Relaxed structures from a DFT study of the reaction Et* + H* → C2H6 (ligand's removal by adsorbed hydrogen; following C2H6 → Et* + H*) on bare Ru(0001)

They can include metastable forms and reference structures, such as a clean host or a free molecule. Learned potentials proposed many of the starting structures, and made any amorphous part.

A slab (C2H6Ru64), relaxed in r2SCAN+rVV10 with the first 32 atoms held:
72
Lattice="10.788 0 0 -5.394 9.3427 0 0 0 22.5" pbc="T T F"
Ru 0 1.557 6
Ru 2.697 1.557 6
Ru 5.394 1.557 6
Ru 8.091 1.557 6
Ru -1.348 3.893 6
Ru 1.349 3.893 6
Ru 4.046 3.893 6
Ru 6.743 3.893 6
Ru -2.697 6.229 6
Ru 0 6.229 6
Ru 2.697 6.229 6
Ru 5.394 6.229 6
Ru -4.045 8.564 6
Ru -1.348 8.564 6
Ru 1.349 8.564 6
Ru 4.046 8.564 6
Ru 1.349 0.779 8.126
Ru 4.045 0.779 8.126
Ru 6.743 0.779 8.126
Ru 9.44 0.779 8.126
Ru 0 3.114 8.126
Ru 2.697 3.114 8.126
Ru 5.394 3.114 8.126
Ru 8.091 3.114 8.126
Ru -1.348 5.45 8.126
Ru 1.349 5.45 8.126
Ru 4.046 5.45 8.126
Ru 6.743 5.45 8.126
Ru -2.697 7.786 8.126
Ru 0 7.786 8.126
Ru 2.697 7.786 8.126
Ru 5.394 7.786 8.126
Ru -0.002 1.552 10.248
Ru 2.691 1.557 10.247
Ru 4.043 3.896 10.247
Ru 6.736 3.892 10.248
Ru -2.69 6.223 10.236
Ru 0.003 6.225 10.239
Ru 2.7 6.23 10.25
Ru 5.388 1.559 10.256
Ru 8.086 1.551 10.254
Ru -1.345 3.9 10.253
Ru 1.343 3.896 10.253
Ru 5.384 6.228 10.26
Ru -4.051 8.567 10.263
Ru -1.348 8.565 10.255
Ru 1.343 8.567 10.254
Ru 4.048 8.565 10.259
Ru 1.334 0.8 12.298
Ru 4.045 0.799 12.294
Ru 6.728 0.774 12.302
Ru 9.436 0.776 12.301
Ru 0.006 3.094 12.316
Ru 2.701 3.109 12.305
Ru 5.378 3.102 12.295
Ru 8.077 3.066 12.284
Ru 4.017 5.447 12.301
Ru 1.358 5.458 12.317
Ru 6.756 5.451 12.328
Ru -2.692 7.815 12.317
Ru 0.014 7.803 12.293
Ru 2.694 7.788 12.3
Ru 5.364 7.798 12.3
Ru -1.42 5.452 12.398
H -0.01 4.69 13.373
H 7.03 5.386 14.203
C -2.613 5.591 14.201
H -2.754 7.82 14.386
H -2.28 4.746 14.812
C -2.422 6.904 14.944
H -1.375 7.063 15.203
H -3.029 6.951 15.856

A slab (C2H6Ru64), relaxed in r2SCAN+rVV10 with the first 32 atoms held:
72
Lattice="10.788 0 0 -5.394 9.3427 0 0 0 22.5" pbc="T T F"
Ru 0 1.557 6
Ru 2.697 1.557 6
Ru 5.394 1.557 6
Ru 8.091 1.557 6
Ru -1.348 3.893 6
Ru 1.349 3.893 6
Ru 4.046 3.893 6
Ru 6.743 3.893 6
Ru -2.697 6.229 6
Ru 0 6.229 6
Ru 2.697 6.229 6
Ru 5.394 6.229 6
Ru -4.045 8.564 6
Ru -1.348 8.564 6
Ru 1.349 8.564 6
Ru 4.046 8.564 6
Ru 1.349 0.779 8.126
Ru 4.045 0.779 8.126
Ru 6.743 0.779 8.126
Ru 9.44 0.779 8.126
Ru 0 3.114 8.126
Ru 2.697 3.114 8.126
Ru 5.394 3.114 8.126
Ru 8.091 3.114 8.126
Ru -1.348 5.45 8.126
Ru 1.349 5.45 8.126
Ru 4.046 5.45 8.126
Ru 6.743 5.45 8.126
Ru -2.697 7.786 8.126
Ru 0 7.786 8.126
Ru 2.697 7.786 8.126
Ru 5.394 7.786 8.126
Ru 2.691 1.557 10.247
Ru -1.347 3.901 10.245
Ru 1.345 3.893 10.244
Ru 4.043 3.894 10.246
Ru 6.735 3.89 10.248
Ru -2.686 6.22 10.242
Ru 0.003 6.227 10.237
Ru -0.002 1.555 10.257
Ru 5.387 1.559 10.255
Ru 8.086 1.553 10.254
Ru 2.697 6.227 10.254
Ru 5.385 6.229 10.255
Ru -4.053 8.567 10.261
Ru -1.348 8.566 10.255
Ru 1.344 8.568 10.251
Ru 4.049 8.564 10.257
Ru 1.334 0.801 12.3
Ru 4.047 0.794 12.296
Ru 6.728 0.773 12.3
Ru 9.436 0.777 12.302
Ru 0 3.101 12.296
Ru 2.688 3.119 12.303
Ru 5.375 3.1 12.295
Ru 8.089 3.074 12.281
Ru 1.365 5.436 12.32
Ru 6.754 5.45 12.324
Ru 4.013 5.451 12.298
Ru -2.704 7.818 12.317
Ru 0.014 7.817 12.314
Ru 2.707 7.792 12.3
Ru 5.362 7.797 12.298
Ru -1.425 5.445 12.412
H -0.015 6.195 13.354
H 7.024 5.332 14.198
C -2.631 5.592 14.202
H -2.79 7.83 14.372
H -2.268 4.759 14.814
C -2.501 6.911 14.95
H -1.476 7.077 15.283
H -3.175 6.958 15.814

A slab (C2H6Ru64), relaxed in r2SCAN+rVV10 with the first 32 atoms held:
72
Lattice="10.788 0 0 -5.394 9.3427 0 0 0 22.5" pbc="T T F"
Ru 0 1.557 6
Ru 2.697 1.557 6
Ru 5.394 1.557 6
Ru 8.091 1.557 6
Ru -1.348 3.893 6
Ru 1.348 3.893 6
Ru 4.045 3.893 6
Ru 6.743 3.893 6
Ru -2.697 6.228 6
Ru 0 6.228 6
Ru 2.697 6.228 6
Ru 5.394 6.228 6
Ru -4.045 8.564 6
Ru -1.348 8.564 6
Ru 1.348 8.564 6
Ru 4.045 8.564 6
Ru 1.348 0.779 8.126
Ru 4.045 0.779 8.126
Ru 6.743 0.779 8.126
Ru 9.44 0.779 8.126
Ru 0 3.114 8.126
Ru 2.697 3.114 8.126
Ru 5.394 3.114 8.126
Ru 8.091 3.114 8.126
Ru -1.348 5.45 8.126
Ru 1.348 5.45 8.126
Ru 4.045 5.45 8.126
Ru 6.743 5.45 8.126
Ru -2.697 7.786 8.126
Ru 0 7.786 8.126
Ru 2.697 7.786 8.126
Ru 5.394 7.786 8.126
Ru 5.392 1.572 10.241
Ru -1.355 3.89 10.244
Ru -0.005 6.222 10.232
Ru 5.39 6.235 10.248
Ru -4.048 8.57 10.245
Ru 1.344 8.559 10.246
Ru -0.001 1.556 10.261
Ru 2.688 1.566 10.263
Ru 8.098 1.567 10.259
Ru 1.35 3.898 10.256
Ru 4.045 3.893 10.252
Ru 6.739 3.892 10.25
Ru -2.692 6.236 10.257
Ru 2.687 6.237 10.251
Ru -1.347 8.558 10.26
Ru 4.041 8.569 10.255
Ru 1.332 0.786 12.303
Ru 4.037 0.791 12.32
Ru 6.741 0.776 12.315
Ru 9.451 0.788 12.303
Ru 0.001 3.118 12.302
Ru 2.68 3.142 12.302
Ru 8.098 3.144 12.299
Ru 5.39 3.162 12.294
Ru -1.357 5.434 12.315
Ru 1.353 5.456 12.299
Ru 4.04 5.458 12.299
Ru 6.726 5.451 12.3
Ru -2.749 7.776 12.321
Ru 2.722 7.762 12.301
Ru 5.389 7.788 12.302
Ru 0.011 7.87 12.394
H -1.353 6.981 13.346
C 0.068 9.253 14.057
H 4.542 0.582 14.215
H 6.328 0.678 14.166
H 1.056 7.802 15.335
C 0.175 8.445 15.359
H -0.703 7.812 15.486
H 0.254 9.11 16.224

A slab (C2H6Ru64), relaxed in r2SCAN+rVV10 with the first 32 atoms held:
72
Lattice="10.788 0 0 -5.394 9.3427 0 0 0 22.5" pbc="T T F"
Ru 0 1.557 6
Ru 2.697 1.557 6
Ru 5.394 1.557 6
Ru 8.091 1.557 6
Ru -1.348 3.893 6
Ru 1.348 3.893 6
Ru 4.045 3.893 6
Ru 6.743 3.893 6
Ru -2.697 6.228 6
Ru 0 6.228 6
Ru 2.697 6.228 6
Ru 5.394 6.228 6
Ru -4.045 8.564 6
Ru -1.348 8.564 6
Ru 1.348 8.564 6
Ru 4.045 8.564 6
Ru 1.348 0.779 8.126
Ru 4.045 0.779 8.126
Ru 6.743 0.779 8.126
Ru 9.44 0.779 8.126
Ru 0 3.114 8.126
Ru 2.697 3.114 8.126
Ru 5.394 3.114 8.126
Ru 8.091 3.114 8.126
Ru -1.348 5.45 8.126
Ru 1.348 5.45 8.126
Ru 4.045 5.45 8.126
Ru 6.743 5.45 8.126
Ru -2.697 7.786 8.126
Ru 0 7.786 8.126
Ru 2.697 7.786 8.126
Ru 5.394 7.786 8.126
Ru 5.393 1.564 10.249
Ru -1.354 3.89 10.25
Ru 6.742 3.893 10.248
Ru -0.008 6.228 10.239
Ru 5.392 6.233 10.247
Ru -4.052 8.567 10.248
Ru 1.337 8.562 10.237
Ru -0.005 1.556 10.259
Ru 2.691 1.564 10.254
Ru 8.091 1.566 10.259
Ru 1.348 3.897 10.253
Ru 4.046 3.897 10.255
Ru -2.695 6.231 10.252
Ru 2.692 6.229 10.255
Ru -1.349 8.559 10.253
Ru 4.046 8.567 10.262
Ru 1.342 0.783 12.301
Ru 4.003 0.816 12.284
Ru 6.731 0.767 12.329
Ru 9.459 0.798 12.299
Ru -0.002 3.117 12.3
Ru 2.693 3.13 12.302
Ru 5.383 3.136 12.295
Ru 8.097 3.138 12.301
Ru -1.354 5.439 12.317
Ru 1.351 5.428 12.293
Ru 4.055 5.439 12.294
Ru 6.728 5.449 12.305
Ru -2.725 7.79 12.316
Ru 2.713 7.769 12.317
Ru 5.414 7.787 12.299
Ru 0.029 7.846 12.397
H -1.33 7.004 13.375
H 6.539 0.566 14.202
C 0.749 8.814 14.198
H 2.749 7.819 14.383
H -0.149 8.95 14.809
C 1.79 7.99 14.94
H 1.403 7.004 15.199
H 2.135 8.491 15.853
